Relaxed crystal structures

HfZrMn4 (P63mc), relaxed in r2SCAN:
{"group": "P6_3mc", "cell": {"a": 5.196, "c": 8.325}, "sites": [["Hf", "2b", "1/3", "2/3", 0], ["Zr", "2b", "1/3", "2/3", 0.3628], ["Mn", "2a", 0, 0, 0.4322], ["Mn", "6c", 0.1709, 0.8291, 0.6813]]}

Zr3Mn4Ge4 (Immm), relaxed in r2SCAN:
{"group": "Immm", "cell": {"a": 3.92, "b": 6.999, "c": 13.369}, "sites": [["Zr", "2a", 0, 0, 0], ["Zr", "4j", 0.5, 0, 0.3779], ["Mn", "8l", 0, 0.3043, 0.3252], ["Ge", "4h", 0, 0.1953, 0.5], ["Ge", "4i", 0, 0, 0.2196]]}

Zr2Mn3Ni (P63/mmc), relaxed in r2SCAN:
{"group": "P6_3/mmc", "cell": {"a": 5.247, "c": 8.119}, "sites": [["Zr", "4f", "1/3", "2/3", 0.0603], ["Ni", "2a", 0, 0, 0], ["Mn", "6h", 0.8338, 0.6676, 0.25]]}

ZrMn4P2 (P42/mnm), relaxed in r2SCAN:
{"group": "P4_2/mnm", "cell": {"a": 7.019, "c": 3.748}, "sites": [["Zr", "2a", 0, 0, 0], ["Mn", "8i", 0.1564, 0.5899, 0], ["P", "4f", 0.2898, 0.2898, 0]]}

ZrMn4Si2 (P42/mnm), relaxed in r2SCAN:
{"group": "P4_2/mnm", "cell": {"a": 7.174, "c": 3.857}, "sites": [["Zr", "2a", 0, 0, 0], ["Mn", "8i", 0.1515, 0.5954, 0], ["Si", "4f", 0.2909, 0.2909, 0]]}

Zr2VMn3 (P63/mmc), relaxed in r2SCAN:
{"group": "P6_3/mmc", "cell": {"a": 5.338, "c": 8.051}, "sites": [["Zr", "4f", "1/3", "2/3", 0.0617], ["V", "2a", 0, 0, 0], ["Mn", "6h", 0.8306, 0.6612, 0.25]]}
